Relaxed structures: Mg2CuInS4

In Mg2CuInS4, every Mg atom was replaced by Ca or Cd. Each began in the structure of Mg2CuInS4, and the atoms and the lattice relaxed within its symmetry.

Mg2CuInS4 (I-42m), relaxed in vdW-DF (SIESTA):
{"group": "I-42m", "cell": {"a": 5.777, "c": 11.427}, "sites": [["Cu", "2a", 0, 0, 0], ["In", "2b", 0, 0, 0.5], ["Mg", "4d", 0, 0.5, 0.25], ["S", "8i", 0.2399, 0.2399, 0.875]]}

Ca2CuInS4 (I-42m), relaxed in PBEsol (our DFT code):
{"group": "I-42m", "cell": {"a": 5.804, "c": 11.908}, "sites": [["Ca", "4d", 0, 0.5, 0.25], ["Cu", "2a", 0, 0, 0], ["In", "2b", 0, 0, 0.5], ["S", "8i", 0.2384, 0.2384, 0.8932]]}

Ca2CuInS4 (I-42m), relaxed in vdW-DF (SIESTA):
{"group": "I-42m", "cell": {"a": 6.096, "c": 12.017}, "sites": [["Ca", "4d", 0, 0.5, 0.25], ["Cu", "2a", 0, 0, 0], ["In", "2b", 0, 0, 0.5], ["S", "8i", 0.2433, 0.2433, 0.8892]]}

Cd2CuInS4 (I-42m), relaxed in r2SCAN (our DFT code):
{"group": "I-42m", "cell": {"a": 5.68, "c": 11.518}, "sites": [["Cd", "4d", 0, 0.5, 0.25], ["Cu", "2a", 0, 0, 0], ["In", "2b", 0, 0, 0.5], ["S", "8i", 0.2372, 0.2372, 0.8848]]}

Cd2CuInS4 (I-42m), relaxed in vdW-DF (SIESTA):
{"group": "I-42m", "cell": {"a": 5.874, "c": 11.857}, "sites": [["Cd", "4d", 0, 0.5, 0.25], ["Cu", "2a", 0, 0, 0], ["In", "2b", 0, 0, 0.5], ["S", "8i", 0.2385, 0.2385, 0.8836]]}

Cd2CuInS4 (I-42m), held on the lattice of Mg2CuInS4, relaxed in r2SCAN (our DFT code):
{"group": "I-42m", "cell": {"a": 5.609, "c": 11.158}, "sites": [["Cd", "4d", 0, 0.5, 0.25], ["Cu", "2a", 0, 0, 0], ["In", "2b", 0, 0, 0.5], ["S", "8i", 0.236, 0.236, 0.8849]]}

Cd2CuInS4 (I-42m), held on the lattice of Mg2CuInS4, relaxed in PBEsol (our DFT code):
{"group": "I-42m", "cell": {"a": 5.58, "c": 11.113}, "sites": [["Cd", "4d", 0, 0.5, 0.25], ["Cu", "2a", 0, 0, 0], ["In", "2b", 0, 0, 0.5], ["S", "8i", 0.2342, 0.2342, 0.8847]]}

Cd2CuInS4 (I-42m), held on the lattice of Mg2CuInS4, relaxed in vdW-DF (SIESTA):
{"group": "I-42m", "cell": {"a": 5.777, "c": 11.424}, "sites": [["Cd", "4d", 0, 0.5, 0.25], ["Cu", "2a", 0, 0, 0], ["In", "2b", 0, 0, 0.5], ["S", "8i", 0.2371, 0.2371, 0.8839]]}
